Relaxed structures from a DFT study of a single Mo adatom on Pt(100)

They can include metastable forms and reference structures, such as a clean host or a free molecule. Learned potentials proposed many of the starting structures, and made any amorphous part.

A clean slab (Pt80), relaxed in r2SCAN+rVV10 with the first 32 atoms held:
80
Lattice="11.1036 0 0 0 11.1036 0 0 0 23.4" pbc="T T F"
Pt 0 0 2
Pt 2.776 0 2
Pt 5.552 0 2
Pt 8.328 0 2
Pt 0 2.776 2
Pt 2.776 2.776 2
Pt 5.552 2.776 2
Pt 8.328 2.776 2
Pt 0 5.552 2
Pt 2.776 5.552 2
Pt 5.552 5.552 2
Pt 8.328 5.552 2
Pt 0 8.328 2
Pt 2.776 8.328 2
Pt 5.552 8.328 2
Pt 8.328 8.328 2
Pt 1.388 1.388 3.963
Pt 4.164 1.388 3.963
Pt 6.94 1.388 3.963
Pt 9.716 1.388 3.963
Pt 1.388 4.164 3.963
Pt 4.164 4.164 3.963
Pt 6.94 4.164 3.963
Pt 9.716 4.164 3.963
Pt 1.388 6.94 3.963
Pt 4.164 6.94 3.963
Pt 6.94 6.94 3.963
Pt 9.716 6.94 3.963
Pt 1.388 9.716 3.963
Pt 4.164 9.716 3.963
Pt 6.94 9.716 3.963
Pt 9.716 9.716 3.963
Pt 0 0 5.91
Pt 2.776 0 5.91
Pt 5.552 0 5.91
Pt 8.328 0 5.91
Pt 0 2.776 5.91
Pt 2.776 2.776 5.91
Pt 5.552 2.776 5.91
Pt 8.328 2.776 5.91
Pt 0 5.552 5.91
Pt 2.776 5.552 5.91
Pt 5.552 5.552 5.91
Pt 8.328 5.552 5.91
Pt 0 8.328 5.91
Pt 2.776 8.328 5.91
Pt 5.552 8.328 5.91
Pt 8.328 8.328 5.91
Pt 1.388 1.388 7.859
Pt 4.164 1.388 7.859
Pt 6.94 1.388 7.859
Pt 9.716 1.388 7.859
Pt 1.388 4.164 7.859
Pt 4.164 4.164 7.859
Pt 6.94 4.164 7.859
Pt 9.716 4.164 7.859
Pt 1.388 6.94 7.859
Pt 4.164 6.94 7.859
Pt 6.94 6.94 7.859
Pt 9.716 6.94 7.859
Pt 1.388 9.716 7.859
Pt 4.164 9.716 7.859
Pt 6.94 9.716 7.859
Pt 9.716 9.716 7.859
Pt 0 0 9.779
Pt 2.776 0 9.779
Pt 5.552 0 9.779
Pt 8.328 0 9.779
Pt 0 2.776 9.779
Pt 2.776 2.776 9.779
Pt 5.552 2.776 9.779
Pt 8.328 2.776 9.779
Pt 0 5.552 9.779
Pt 2.776 5.552 9.779
Pt 5.552 5.552 9.779
Pt 8.328 5.552 9.779
Pt 0 8.328 9.779
Pt 2.776 8.328 9.779
Pt 5.552 8.328 9.779
Pt 8.328 8.328 9.779

A clean slab (Pt80), relaxed in PBEsol with the first 32 atoms held:
80
Lattice="11.0829 0 0 0 11.0829 0 0 0 23.3565" pbc="T T F"
Pt 0 0 1.996
Pt 2.771 0 1.996
Pt 5.542 0 1.996
Pt 8.312 0 1.996
Pt 0 2.771 1.996
Pt 2.771 2.771 1.996
Pt 5.542 2.771 1.996
Pt 8.312 2.771 1.996
Pt 0 5.542 1.996
Pt 2.771 5.542 1.996
Pt 5.542 5.542 1.996
Pt 8.312 5.542 1.996
Pt 0 8.312 1.996
Pt 2.771 8.312 1.996
Pt 5.542 8.312 1.996
Pt 8.312 8.312 1.996
Pt 1.385 1.385 3.955
Pt 4.156 1.385 3.955
Pt 6.927 1.385 3.955
Pt 9.698 1.385 3.955
Pt 1.385 4.156 3.955
Pt 4.156 4.156 3.955
Pt 6.927 4.156 3.955
Pt 9.698 4.156 3.955
Pt 1.385 6.927 3.955
Pt 4.156 6.927 3.955
Pt 6.927 6.927 3.955
Pt 9.698 6.927 3.955
Pt 1.385 9.698 3.955
Pt 4.156 9.698 3.955
Pt 6.927 9.698 3.955
Pt 9.698 9.698 3.955
Pt 0 0 5.899
Pt 2.771 0 5.899
Pt 5.542 0 5.899
Pt 8.312 0 5.899
Pt 0 2.771 5.899
Pt 2.771 2.771 5.899
Pt 5.542 2.771 5.899
Pt 8.312 2.771 5.899
Pt 0 5.542 5.899
Pt 2.771 5.542 5.899
Pt 5.542 5.542 5.899
Pt 8.312 5.542 5.899
Pt 0 8.312 5.899
Pt 2.771 8.312 5.899
Pt 5.542 8.312 5.899
Pt 8.312 8.312 5.899
Pt 1.385 1.385 7.844
Pt 4.156 1.385 7.844
Pt 6.927 1.385 7.844
Pt 9.698 1.385 7.844
Pt 1.385 4.156 7.844
Pt 4.156 4.156 7.844
Pt 6.927 4.156 7.844
Pt 9.698 4.156 7.844
Pt 1.385 6.927 7.844
Pt 4.156 6.927 7.844
Pt 6.927 6.927 7.844
Pt 9.698 6.927 7.844
Pt 1.385 9.698 7.844
Pt 4.156 9.698 7.844
Pt 6.927 9.698 7.844
Pt 9.698 9.698 7.844
Pt 0 0 9.753
Pt 2.771 0 9.753
Pt 5.542 0 9.753
Pt 8.312 0 9.753
Pt 0 2.771 9.753
Pt 2.771 2.771 9.753
Pt 5.542 2.771 9.753
Pt 8.312 2.771 9.753
Pt 0 5.542 9.753
Pt 2.771 5.542 9.753
Pt 5.542 5.542 9.753
Pt 8.312 5.542 9.753
Pt 0 8.312 9.753
Pt 2.771 8.312 9.753
Pt 5.542 8.312 9.753
Pt 8.312 8.312 9.753

A clean slab (Pt80), relaxed in RPBE with the first 32 atoms held:
80
Lattice="11.2939 0 0 0 11.2939 0 0 0 23.8011" pbc="T T F"
Pt 0 0 2.034
Pt 2.824 0 2.034
Pt 5.647 0 2.034
Pt 8.47 0 2.034
Pt 0 2.824 2.034
Pt 2.824 2.824 2.034
Pt 5.647 2.824 2.034
Pt 8.47 2.824 2.034
Pt 0 5.647 2.034
Pt 2.824 5.647 2.034
Pt 5.647 5.647 2.034
Pt 8.47 5.647 2.034
Pt 0 8.47 2.034
Pt 2.824 8.47 2.034
Pt 5.647 8.47 2.034
Pt 8.47 8.47 2.034
Pt 1.412 1.412 4.031
Pt 4.235 1.412 4.031
Pt 7.059 1.412 4.031
Pt 9.882 1.412 4.031
Pt 1.412 4.235 4.031
Pt 4.235 4.235 4.031
Pt 7.059 4.235 4.031
Pt 9.882 4.235 4.031
Pt 1.412 7.059 4.031
Pt 4.235 7.059 4.031
Pt 7.059 7.059 4.031
Pt 9.882 7.059 4.031
Pt 1.412 9.882 4.031
Pt 4.235 9.882 4.031
Pt 7.059 9.882 4.031
Pt 9.882 9.882 4.031
Pt 0 0 6.01
Pt 2.824 0 6.01
Pt 5.647 0 6.01
Pt 8.47 0 6.01
Pt 0 2.824 6.01
Pt 2.824 2.824 6.01
Pt 5.647 2.824 6.01
Pt 8.47 2.824 6.01
Pt 0 5.647 6.01
Pt 2.824 5.647 6.01
Pt 5.647 5.647 6.01
Pt 8.47 5.647 6.01
Pt 0 8.47 6.01
Pt 2.824 8.47 6.01
Pt 5.647 8.47 6.01
Pt 8.47 8.47 6.01
Pt 1.412 1.412 7.991
Pt 4.235 1.412 7.991
Pt 7.059 1.412 7.991
Pt 9.882 1.412 7.991
Pt 1.412 4.235 7.991
Pt 4.235 4.235 7.991
Pt 7.059 4.235 7.991
Pt 9.882 4.235 7.991
Pt 1.412 7.059 7.991
Pt 4.235 7.059 7.991
Pt 7.059 7.059 7.991
Pt 9.882 7.059 7.991
Pt 1.412 9.882 7.991
Pt 4.235 9.882 7.991
Pt 7.059 9.882 7.991
Pt 9.882 9.882 7.991
Pt 0 0 9.941
Pt 2.824 0 9.941
Pt 5.647 0 9.941
Pt 8.47 0 9.941
Pt 0 2.824 9.941
Pt 2.824 2.824 9.941
Pt 5.647 2.824 9.941
Pt 8.47 2.824 9.941
Pt 0 5.647 9.941
Pt 2.824 5.647 9.941
Pt 5.647 5.647 9.941
Pt 8.47 5.647 9.941
Pt 0 8.47 9.941
Pt 2.824 8.47 9.941
Pt 5.647 8.47 9.941
Pt 8.47 8.47 9.941
